Relaxed structures from a DFT study of AlH(CH3)2I adsorbed on Al-terminated γ-TiAl(110)

They can include metastable forms and reference structures, such as a clean host or a free molecule. Learned potentials proposed many of the starting structures, and made any amorphous part.

A slab (Al49C2H7ITi36), relaxed in rev-vdW-DF2 with the first 48 atoms held:
95
Lattice="12.1905 0 0 -4.0635 11.2331 0 0 0 27.5" pbc="T T F"
Al 0 1.404 6
Al 4.064 1.404 6
Al 8.127 1.404 6
Al 0 4.212 6
Al 4.064 4.212 6
Al 8.127 4.212 6
Al 0 7.021 6
Al 4.064 7.021 6
Al 8.127 7.021 6
Al 0 9.829 6
Al 4.064 9.829 6
Al 8.127 9.829 6
Ti 2.032 0 7.404
Ti 6.095 0 7.404
Ti 10.159 0 7.404
Ti 2.032 2.808 7.404
Ti 6.095 2.808 7.404
Ti 10.159 2.808 7.404
Ti -2.032 5.617 7.404
Ti 2.032 5.617 7.404
Ti 6.095 5.617 7.404
Ti -2.032 8.425 7.404
Ti 2.032 8.425 7.404
Ti 6.095 8.425 7.404
Al 0 1.404 8.808
Al 4.064 1.404 8.808
Al 8.127 1.404 8.808
Al 0 4.212 8.808
Al 4.064 4.212 8.808
Al 8.127 4.212 8.808
Al 0 7.021 8.808
Al 4.064 7.021 8.808
Al 8.127 7.021 8.808
Al 0 9.829 8.808
Al 4.064 9.829 8.808
Al 8.127 9.829 8.808
Ti 2.032 0 10.212
Ti 6.095 0 10.212
Ti 10.159 0 10.212
Ti 2.032 2.808 10.212
Ti 6.095 2.808 10.212
Ti 10.159 2.808 10.212
Ti -2.032 5.617 10.212
Ti 2.032 5.617 10.212
Ti 6.095 5.617 10.212
Ti -2.032 8.425 10.212
Ti 2.032 8.425 10.212
Ti 6.095 8.425 10.212
Al 0.016 1.418 11.615
Al 4.066 1.422 11.625
Al -0.002 4.221 11.621
Al 4.074 4.24 11.636
Al 8.113 4.176 11.614
Al -0.013 7.008 11.627
Al 8.135 7.023 11.603
Al -0.014 9.824 11.616
Al 8.155 9.847 11.613
Al 8.105 1.361 11.651
Al 4.066 7.048 11.653
Al 4.049 9.818 11.674
Ti 2.059 0.033 13.008
Ti 10.121 2.764 13.017
Ti 2.057 2.871 13.016
Ti 6.178 5.629 13.028
Ti 10.075 5.579 12.994
Ti 2.021 5.654 13.019
Ti -2.029 8.436 12.996
Ti 6.228 8.452 13.046
Ti 6.09 2.78 13.064
Ti 1.895 11.166 13.129
Ti 6.203 11.224 13.056
Ti 1.901 8.437 13.158
Al -0.21 6.99 14.34
Al 4.202 7.099 14.332
Al 4.161 9.825 14.341
Al 8.125 1.327 14.352
Al 0.049 1.397 14.424
Al 3.996 1.461 14.373
Al 8.138 4.165 14.366
Al -0.093 4.264 14.394
Al 4.123 4.279 14.354
Al 8.179 7.024 14.359
H 1.534 9.814 14.42
Al 8.236 9.844 14.382
Al -0.314 9.835 14.815
Al 2.021 5.992 15.586
I 0.019 2.839 16.829
C -0.223 9.838 16.805
H 0.812 10.001 17.149
H -0.575 8.885 17.232
H -0.849 10.641 17.227
C 2.045 6.152 17.548
H 2.476 7.122 17.84
H 2.647 5.353 18.005
H 1.028 6.09 17.962

A slab (Al49C2H7ITi36), relaxed in rev-vdW-DF2 with the first 48 atoms held:
95
Lattice="12.1905 0 0 -4.0635 11.2331 0 0 0 27.5" pbc="T T F"
Al 0 1.404 6
Al 4.064 1.404 6
Al 8.127 1.404 6
Al 0 4.212 6
Al 4.064 4.212 6
Al 8.127 4.212 6
Al 0 7.021 6
Al 4.064 7.021 6
Al 8.127 7.021 6
Al 0 9.829 6
Al 4.064 9.829 6
Al 8.127 9.829 6
Ti 2.032 0 7.404
Ti 6.095 0 7.404
Ti 10.159 0 7.404
Ti 2.032 2.808 7.404
Ti 6.095 2.808 7.404
Ti 10.159 2.808 7.404
Ti -2.032 5.617 7.404
Ti 2.032 5.617 7.404
Ti 6.095 5.617 7.404
Ti -2.032 8.425 7.404
Ti 2.032 8.425 7.404
Ti 6.095 8.425 7.404
Al 0 1.404 8.808
Al 4.064 1.404 8.808
Al 8.127 1.404 8.808
Al 0 4.212 8.808
Al 4.064 4.212 8.808
Al 8.127 4.212 8.808
Al 0 7.021 8.808
Al 4.064 7.021 8.808
Al 8.127 7.021 8.808
Al 0 9.829 8.808
Al 4.064 9.829 8.808
Al 8.127 9.829 8.808
Ti 2.032 0 10.212
Ti 6.095 0 10.212
Ti 10.159 0 10.212
Ti 2.032 2.808 10.212
Ti 6.095 2.808 10.212
Ti 10.159 2.808 10.212
Ti -2.032 5.617 10.212
Ti 2.032 5.617 10.212
Ti 6.095 5.617 10.212
Ti -2.032 8.425 10.212
Ti 2.032 8.425 10.212
Ti 6.095 8.425 10.212
Al -0.008 1.411 11.639
Al 4.057 1.391 11.629
Al 0.014 4.207 11.626
Al 4.055 4.215 11.62
Al 8.128 4.203 11.644
Al 0.001 7.026 11.631
Al 4.065 7.033 11.626
Al 8.126 7.009 11.638
Al -0.004 9.828 11.635
Al 4.073 9.844 11.631
Al 8.12 9.823 11.625
Al 8.141 1.423 11.666
Ti 2.038 2.797 13.029
Ti 6.024 2.8 13.048
Ti -1.998 5.596 13.037
Ti 2.042 5.641 13.027
Ti 6.049 5.612 13.037
Ti -2.045 8.407 13.048
Ti 2.037 8.444 13.034
Ti 6.103 8.434 13.041
Ti -2.063 11.222 13.037
Ti 6.101 0.013 13.062
Ti 10.172 0.033 13.083
Ti 10.211 2.819 13.173
Al 8.034 4.217 14.324
Al 8.118 6.983 14.349
Al 4.076 9.823 14.339
Al 4.031 1.388 14.377
Al 0.171 4.237 14.398
Al 4.038 4.214 14.363
H 10.505 4.259 14.351
Al 0.027 7.033 14.357
Al 4.057 7.033 14.351
Al -0.013 9.831 14.357
Al 8.134 9.805 14.364
Al 0.113 1.404 14.509
Al 7.999 1.419 14.537
Al 9.969 2.322 15.962
H 7.334 0.707 16.565
C 8.19 1.378 16.761
H 9.414 4.62 17.062
I -0.194 0.744 17.221
H -1.04 4.276 17.209
H 7.784 2.234 17.321
C 10.148 3.818 17.251
H 8.83 0.777 17.433
H 9.999 3.45 18.279

A slab (Al49C2H7ITi36), relaxed in rev-vdW-DF2 with the first 48 atoms held:
95
Lattice="12.1905 0 0 -4.0635 11.2331 0 0 0 27.5" pbc="T T F"
Al 0 1.404 6
Al 4.064 1.404 6
Al 8.127 1.404 6
Al 0 4.212 6
Al 4.064 4.212 6
Al 8.127 4.212 6
Al 0 7.021 6
Al 4.064 7.021 6
Al 8.127 7.021 6
Al 0 9.829 6
Al 4.064 9.829 6
Al 8.127 9.829 6
Ti 2.032 0 7.404
Ti 6.095 0 7.404
Ti 10.159 0 7.404
Ti 2.032 2.808 7.404
Ti 6.095 2.808 7.404
Ti 10.159 2.808 7.404
Ti -2.032 5.617 7.404
Ti 2.032 5.617 7.404
Ti 6.095 5.617 7.404
Ti -2.032 8.425 7.404
Ti 2.032 8.425 7.404
Ti 6.095 8.425 7.404
Al 0 1.404 8.808
Al 4.064 1.404 8.808
Al 8.127 1.404 8.808
Al 0 4.212 8.808
Al 4.064 4.212 8.808
Al 8.127 4.212 8.808
Al 0 7.021 8.808
Al 4.064 7.021 8.808
Al 8.127 7.021 8.808
Al 0 9.829 8.808
Al 4.064 9.829 8.808
Al 8.127 9.829 8.808
Ti 2.032 0 10.212
Ti 6.095 0 10.212
Ti 10.159 0 10.212
Ti 2.032 2.808 10.212
Ti 6.095 2.808 10.212
Ti 10.159 2.808 10.212
Ti -2.032 5.617 10.212
Ti 2.032 5.617 10.212
Ti 6.095 5.617 10.212
Ti -2.032 8.425 10.212
Ti 2.032 8.425 10.212
Ti 6.095 8.425 10.212
Al -0.004 1.391 11.622
Al 4.06 1.432 11.606
Al 0.004 4.197 11.617
Al 4.076 4.248 11.63
Al 8.115 4.199 11.634
Al -0.004 7.001 11.608
Al -0.013 9.831 11.596
Al 8.13 9.818 11.646
Al 8.125 1.377 11.652
Al 8.111 7.02 11.66
Al 4.089 7.056 11.668
Al 4.077 9.834 11.667
Ti 2.053 0.018 12.988
Ti 5.974 0.02 13.022
Ti 2.057 2.839 13.004
Ti 6.06 2.846 13.049
Ti 10.169 2.753 13.011
Ti 10.17 5.536 13.01
Ti 2.022 5.629 13.035
Ti -1.996 8.402 13
Ti 1.915 8.45 13.043
Ti 6.103 5.659 13.154
Ti 6.189 8.483 13.27
Ti 6.194 11.186 13.251
Al 0.163 1.428 14.322
Al 4.026 1.433 14.345
Al 8.035 1.382 14.324
Al 8.187 4.138 14.344
Al 0.003 4.187 14.334
Al -0.034 6.984 14.344
Al 3.877 9.864 14.327
Al 4.01 4.231 14.351
Al 8.451 6.973 14.4
Al 3.846 7.083 14.357
Al -0.065 9.84 14.363
Al 8.525 9.801 14.581
H 10.676 0.656 14.951
Al 6.271 10.204 15.768
I 6.204 6.999 16.102
H -2.761 10.04 16.652
C 8.326 10.08 16.717
H 8.123 11.049 17.208
H 8.046 9.269 17.407
H 4.246 10.102 17.406
C 5.292 10.441 17.47
H 9.33 0.284 17.717
H 5.766 9.913 18.311

A slab (Al49C2H7ITi36), relaxed in rev-vdW-DF2 with the first 48 atoms held:
95
Lattice="12.1905 0 0 -4.0635 11.2331 0 0 0 27.5" pbc="T T F"
Al 0 1.404 6
Al 4.064 1.404 6
Al 8.127 1.404 6
Al 0 4.212 6
Al 4.064 4.212 6
Al 8.127 4.212 6
Al 0 7.021 6
Al 4.064 7.021 6
Al 8.127 7.021 6
Al 0 9.829 6
Al 4.064 9.829 6
Al 8.127 9.829 6
Ti 2.032 0 7.404
Ti 6.095 0 7.404
Ti 10.159 0 7.404
Ti 2.032 2.808 7.404
Ti 6.095 2.808 7.404
Ti 10.159 2.808 7.404
Ti -2.032 5.617 7.404
Ti 2.032 5.617 7.404
Ti 6.095 5.617 7.404
Ti -2.032 8.425 7.404
Ti 2.032 8.425 7.404
Ti 6.095 8.425 7.404
Al 0 1.404 8.808
Al 4.064 1.404 8.808
Al 8.127 1.404 8.808
Al 0 4.212 8.808
Al 4.064 4.212 8.808
Al 8.127 4.212 8.808
Al 0 7.021 8.808
Al 4.064 7.021 8.808
Al 8.127 7.021 8.808
Al 0 9.829 8.808
Al 4.064 9.829 8.808
Al 8.127 9.829 8.808
Ti 2.032 0 10.212
Ti 6.095 0 10.212
Ti 10.159 0 10.212
Ti 2.032 2.808 10.212
Ti 6.095 2.808 10.212
Ti 10.159 2.808 10.212
Ti -2.032 5.617 10.212
Ti 2.032 5.617 10.212
Ti 6.095 5.617 10.212
Ti -2.032 8.425 10.212
Ti 2.032 8.425 10.212
Ti 6.095 8.425 10.212
Al -0.007 1.399 11.646
Al 4.069 1.399 11.645
Al 8.128 1.408 11.626
Al -0.003 4.207 11.638
Al 4.063 4.202 11.637
Al 8.131 4.225 11.625
Al 0.002 7.026 11.638
Al 4.061 7.009 11.627
Al 8.128 7.032 11.638
Al 0.007 9.834 11.646
Al 4.062 9.824 11.625
Al 8.121 9.835 11.646
Ti 6.127 2.809 13.04
Ti 10.131 2.809 13.044
Ti -2.024 5.63 13.043
Ti 2.022 5.602 13.044
Ti 6.098 5.617 13.033
Ti 2.055 8.422 13.044
Ti 6.066 8.427 13.043
Ti 2.033 0 13.083
Ti 6.146 0 13.053
Ti 10.101 0.001 13.06
Ti 2.028 2.792 13.066
Ti -2.029 8.444 13.07
Al 8.132 4.242 14.348
Al 4.061 6.992 14.348
Al -0.044 1.398 14.379
Al 4.111 1.401 14.38
Al -0.015 4.204 14.369
Al 4.076 4.198 14.361
Al 0.013 7.028 14.37
Al 8.117 7.036 14.364
Al 0.049 9.837 14.387
Al 8.081 9.834 14.384
Al 8.127 1.428 14.524
Al 4.065 9.804 14.535
H 3.987 9.722 16.258
H 7.001 10.672 17.081
I 8.022 1.61 17.336
H 6.817 9.016 17.712
Al 4.554 10.241 17.777
C 6.508 10.065 17.858
H 2.244 9.709 18.797
H 6.903 10.393 18.833
C 3.288 9.524 19.09
H 3.415 8.434 19.199
H 3.441 9.973 20.084

A slab (Al49C2H7ITi36), relaxed in rev-vdW-DF2 with the first 48 atoms held:
95
Lattice="12.1905 0 0 -4.0635 11.2331 0 0 0 27.5" pbc="T T F"
Al 0 1.404 6
Al 4.064 1.404 6
Al 8.127 1.404 6
Al 0 4.212 6
Al 4.064 4.212 6
Al 8.127 4.212 6
Al 0 7.021 6
Al 4.064 7.021 6
Al 8.127 7.021 6
Al 0 9.829 6
Al 4.064 9.829 6
Al 8.127 9.829 6
Ti 2.032 0 7.404
Ti 6.095 0 7.404
Ti 10.159 0 7.404
Ti 2.032 2.808 7.404
Ti 6.095 2.808 7.404
Ti 10.159 2.808 7.404
Ti -2.032 5.617 7.404
Ti 2.032 5.617 7.404
Ti 6.095 5.617 7.404
Ti -2.032 8.425 7.404
Ti 2.032 8.425 7.404
Ti 6.095 8.425 7.404
Al 0 1.404 8.808
Al 4.064 1.404 8.808
Al 8.127 1.404 8.808
Al 0 4.212 8.808
Al 4.064 4.212 8.808
Al 8.127 4.212 8.808
Al 0 7.021 8.808
Al 4.064 7.021 8.808
Al 8.127 7.021 8.808
Al 0 9.829 8.808
Al 4.064 9.829 8.808
Al 8.127 9.829 8.808
Ti 2.032 0 10.212
Ti 6.095 0 10.212
Ti 10.159 0 10.212
Ti 2.032 2.808 10.212
Ti 6.095 2.808 10.212
Ti 10.159 2.808 10.212
Ti -2.032 5.617 10.212
Ti 2.032 5.617 10.212
Ti 6.095 5.617 10.212
Ti -2.032 8.425 10.212
Ti 2.032 8.425 10.212
Ti 6.095 8.425 10.212
Al 4.056 1.41 11.639
Al 8.12 1.391 11.629
Al 0.001 4.203 11.644
Al 4.078 4.207 11.625
Al 8.118 4.215 11.62
Al -0.001 7.009 11.639
Al 4.065 7.026 11.63
Al 8.129 7.033 11.626
Al -0.007 9.823 11.625
Al 4.06 9.828 11.635
Al 8.136 9.844 11.631
Al 0.014 1.423 11.666
Ti 6.102 2.796 13.029
Ti 10.088 2.799 13.049
Ti 2.067 5.596 13.036
Ti 6.106 5.641 13.027
Ti 10.112 5.612 13.037
Ti -2.024 8.433 13.041
Ti 2.019 8.406 13.048
Ti 6.101 8.444 13.034
Ti 2.001 11.221 13.037
Ti 2.046 0.033 13.083
Ti 10.166 0.013 13.063
Ti 2.085 2.819 13.173
Al -0.092 4.216 14.324
Al -0.008 6.982 14.349
Al 8.14 9.822 14.339
Al 8.094 1.388 14.378
Al 4.235 4.236 14.397
Al 8.101 4.214 14.363
H 2.377 4.259 14.351
Al 4.09 7.033 14.357
Al 8.12 7.033 14.351
Al 0.007 9.804 14.363
Al 4.05 9.831 14.357
Al -0.127 1.419 14.537
Al 4.177 1.403 14.51
Al 1.843 2.324 15.962
H 11.4 0.707 16.562
C 0.072 1.369 16.762
H 1.292 4.629 17.054
I 3.877 0.756 17.223
C 2.025 3.826 17.244
H 3.028 4.283 17.197
H -0.328 2.219 17.336
H 0.712 0.755 17.422
H 1.879 3.463 18.274

A slab (Al49C2H7ITi36), relaxed in rev-vdW-DF2 with the first 48 atoms held:
95
Lattice="12.1905 0 0 -4.0635 11.2331 0 0 0 27.5" pbc="T T F"
Al 0 1.404 6
Al 4.064 1.404 6
Al 8.127 1.404 6
Al 0 4.212 6
Al 4.064 4.212 6
Al 8.127 4.212 6
Al 0 7.021 6
Al 4.064 7.021 6
Al 8.127 7.021 6
Al 0 9.829 6
Al 4.064 9.829 6
Al 8.127 9.829 6
Ti 2.032 0 7.404
Ti 6.095 0 7.404
Ti 10.159 0 7.404
Ti 2.032 2.808 7.404
Ti 6.095 2.808 7.404
Ti 10.159 2.808 7.404
Ti -2.032 5.617 7.404
Ti 2.032 5.617 7.404
Ti 6.095 5.617 7.404
Ti -2.032 8.425 7.404
Ti 2.032 8.425 7.404
Ti 6.095 8.425 7.404
Al 0 1.404 8.808
Al 4.064 1.404 8.808
Al 8.127 1.404 8.808
Al 0 4.212 8.808
Al 4.064 4.212 8.808
Al 8.127 4.212 8.808
Al 0 7.021 8.808
Al 4.064 7.021 8.808
Al 8.127 7.021 8.808
Al 0 9.829 8.808
Al 4.064 9.829 8.808
Al 8.127 9.829 8.808
Ti 2.032 0 10.212
Ti 6.095 0 10.212
Ti 10.159 0 10.212
Ti 2.032 2.808 10.212
Ti 6.095 2.808 10.212
Ti 10.159 2.808 10.212
Ti -2.032 5.617 10.212
Ti 2.032 5.617 10.212
Ti 6.095 5.617 10.212
Ti -2.032 8.425 10.212
Ti 2.032 8.425 10.212
Ti 6.095 8.425 10.212
Al 0.014 1.411 11.618
Al 4.063 1.43 11.63
Al -0.001 4.213 11.631
Al 8.118 4.179 11.621
Al -0.006 7.014 11.617
Al 4.059 7.039 11.648
Al 8.141 7.019 11.608
Al -0.016 9.833 11.611
Al 8.155 9.839 11.613
Al 8.107 1.365 11.652
Al 4.062 4.245 11.655
Al 4.051 9.815 11.675
Ti 2.065 0.034 13.013
Ti 10.145 2.756 13.035
Ti 2.022 2.869 13.049
Ti 6.183 5.633 13.046
Ti 10.109 5.575 12.983
Ti -2.014 8.434 13.002
Ti 6.095 2.794 13.072
Ti 1.978 5.655 13.091
Ti 6.229 8.439 13.057
Ti 1.895 8.45 13.136
Ti 1.902 11.177 13.122
Ti 6.19 11.211 13.053
Al 0.04 1.404 14.343
Al -0.171 6.989 14.337
Al 4.147 7.089 14.304
Al 4.151 9.814 14.342
Al 8.119 1.328 14.352
Al 4.011 1.467 14.372
Al 8.161 4.17 14.373
Al 4.11 4.282 14.365
Al 8.199 7.017 14.365
H 1.547 9.82 14.405
Al 8.237 9.842 14.381
Al -0.124 4.198 14.478
Al -0.301 9.832 14.809
Al 1.987 5.816 15.738
C -0.185 9.808 16.797
H 0.867 9.827 17.128
I 0.031 4.197 17.202
H 3.549 7.266 17.248
H -0.656 8.903 17.217
H -0.694 10.68 17.24
C 2.711 6.572 17.417
H 1.914 7.123 17.942
H 3.059 5.768 18.085
